Relaxed structures: P43212 Y2Ge2O7(001) on I-42d SiO2(001)

1 cell of Y2Ge2O7(001) on 2 of SiO2(001), with [100] along [110]; the film is strained by +1.6% and +1.6% in the plane and −0.9% along its normal. The learned potential PET-MAD placed the film on the substrate, for up to three pairs of terminations. DFT then relaxed up to 6 Å on each side of the interface, with the rest of the substrate held and the rest of the film rigid, and the same atoms of each slab alone.

The interface (12 Ge, 82 O, 20 Si and 12 Y atoms), relaxed in r2SCAN+rVV10:
126
Lattice="4.8856 4.8856 0 -4.8856 4.8856 0 0 0 51.2" pbc="T T F"
O -2.706 3.161 6.865
O 2.179 3.161 6.865
Si -2.2 4.274 7.752
Si 2.685 4.274 7.752
O -0.682 4.529 8.168
O 4.204 4.529 8.168
O -3.099 5.303 8.612
O 1.787 5.303 8.612
Si -4.553 5.085 9.291
Si 0.332 5.085 9.291
O -0.258 1.563 9.907
O -0.257 6.449 9.907
O 0.553 3.999 10.466
O 0.553 8.884 10.466
Si 0.058 2.606 11.1
Si 0.058 7.492 11.1
O 1.199 1.95 12.031
O -1.257 2.931 11.967
O 1.199 6.835 12.031
O -1.257 7.817 11.967
Si -2.443 2.443 12.933
Si 2.443 2.443 12.933
O -2.97 3.664 13.845
O 1.916 3.664 13.845
O -1.916 6.107 13.845
O 2.97 6.107 13.845
Si -2.443 4.886 14.757
Si 2.443 4.886 14.757
O -1.221 4.358 15.67
O 3.664 4.359 15.67
O -3.664 5.413 15.67
O 1.221 5.413 15.67
Si 0 0 16.582
Si 0 4.886 16.582
O -0.527 1.221 17.494
O 0.527 3.664 17.494
O -0.527 6.107 17.494
O 0.527 8.55 17.494
Si 0 2.443 18.407
Si 0 7.329 18.407
O -1.232 2.992 19.302
O 1.234 6.766 19.28
O -1.209 7.839 19.333
O 1.212 1.954 19.356
Si -2.48 2.5 20.199
Si 2.454 2.459 20.259
O -3.127 3.753 20.996
O 2.02 3.717 21.16
O -1.954 6.124 21.201
O 2.947 6.224 21.187
Si -2.551 4.866 22.021
Si 2.363 5.006 22.056
O -1.355 4.125 22.819
O 0.987 5.45 22.774
O -3.728 5.445 22.989
O 3.467 4.625 23.208
Si -0.093 4.611 23.7
Si 0.073 9.655 23.981
O 0.59 8.116 24.146
O 0.746 3.509 24.481
O -0.713 5.727 24.731
O -0.357 0.406 25.424
Ge 0.362 6.934 25.398
Y 2.512 4.184 25.452
O 1.896 6.338 25.886
O -0.855 7.582 26.578
O 1.896 4.323 27.516
O -1.203 3.873 27.752
Y 3.05 6.42 27.967
O 0.501 1.906 28.171
Ge 0.473 3.651 28.25
O 1.228 7.687 28.328
Ge -0.518 7.792 28.347
Y -3.003 5.034 28.39
O 4.311 4.582 28.887
O -1.566 6.665 29.151
O 0.609 4.476 29.802
O 2.914 6.635 30.27
O -2.821 4.556 30.625
Y 4.477 5.161 31.157
Ge 1.923 7.739 31.203
O 0.927 2.059 31.311
O 0.177 7.742 31.259
Ge 0.994 3.805 31.364
Y -1.601 6.355 31.413
O 2.689 3.899 31.929
O -0.08 4.854 32.269
O -2.278 2.585 32.818
O -0.153 0.39 33.374
O -2.218 6.106 33.696
Y 3.286 3.714 34.225
Ge 0.975 1.382 34.271
O 0.977 3.127 34.327
Ge 1.929 7.195 34.432
O 0.183 7.263 34.379
Y -0.41 4.905 34.481
O 2.02 5.5 34.999
O -1.909 3.385 35.337
O -4.18 5.581 35.884
O 3.401 3.456 36.442
O -0.657 5.52 36.766
Y 1.837 4.901 37.293
Ge -0.494 7.212 37.34
O 0.502 3.119 37.449
O 1.251 7.211 37.392
Ge 0.432 1.372 37.501
Y -1.856 3.71 37.55
O -1.264 1.282 38.067
O -3.381 5.196 38.393
O -1.125 7.324 38.989
O 1.471 4.94 39.431
O -1.267 3.972 39.91
O 0.445 2.075 40.177
Ge 0.465 3.821 40.328
Y 3.104 6.263 40.299
Ge -0.376 7.672 40.564
Y -3.192 5.221 40.656
O 1.375 7.659 40.742
O 4.312 4.509 40.843
O -1.198 6.478 41.564
O 1.288 4.112 41.867
O 1.221 1.3 42.811
Ge 1.006 3.095 43.344
Y -1.601 5.985 43.605
O -0.457 3.951 43.853
O 2.461 2.958 44.329

The strained slab of P43212 Y2Ge2O7(001) alone (12 Ge, 42 O and 12 Y atoms), relaxed in r2SCAN+rVV10:
66
Lattice="4.8856 4.8856 0 -4.8856 4.8856 0 0 0 33.6" pbc="T T F"
O 3.036 3.235 6.643
O 0.295 6.101 7.129
Ge -0.825 7.226 7.618
Y 2.027 4.894 7.767
O 3.421 6.106 8.48
O -1.273 7.537 9.266
O 1.485 4.712 9.838
O -1.264 3.898 10.453
Y 3.091 6.423 10.546
O 1.186 7.719 10.672
O 0.594 1.996 10.753
Ge 0.442 3.741 10.826
Ge -0.532 7.758 10.913
Y -3.025 5.059 11.051
O 4.27 4.549 11.482
O -1.505 6.627 11.806
O 0.794 4.47 12.394
O 2.922 6.652 12.912
O -2.848 4.554 13.252
Y 4.475 5.153 13.787
Ge 1.92 7.731 13.833
O 0.924 2.051 13.941
O 0.175 7.735 13.889
Ge 0.992 3.797 13.994
Y -1.603 6.347 14.043
O 2.687 3.891 14.559
O -0.082 4.846 14.899
O -2.28 2.577 15.447
O -0.156 0.383 16.004
O -2.221 6.098 16.326
Ge 0.973 1.374 16.901
Y 3.283 3.706 16.855
O 0.974 3.119 16.956
O 0.18 7.256 17.009
Y -0.412 4.897 17.111
Ge 1.926 7.187 17.062
O 2.017 5.492 17.629
O -1.911 3.377 17.967
O -4.182 5.574 18.514
O 3.399 3.449 19.072
O -0.66 5.512 19.395
Y 1.834 4.894 19.923
Ge -0.497 7.204 19.969
O 1.249 7.203 20.022
Ge 0.429 1.365 20.131
O 0.5 3.111 20.079
Y -1.859 3.702 20.18
O -1.266 1.274 20.697
O -3.384 5.188 21.023
O -1.127 7.316 21.619
O 1.469 4.933 22.061
O -1.269 3.964 22.54
O 0.443 2.067 22.807
Y 3.101 6.255 22.929
Ge 0.463 3.813 22.957
Ge -0.379 7.664 23.194
Y -3.194 5.213 23.286
O 1.372 7.652 23.372
O 4.309 4.501 23.472
O -1.2 6.47 24.194
O 1.285 4.104 24.497
O 1.219 1.292 25.44
Ge 1.004 3.087 25.974
Y -1.604 5.977 26.235
O -0.46 3.944 26.483
O 2.458 2.951 26.959
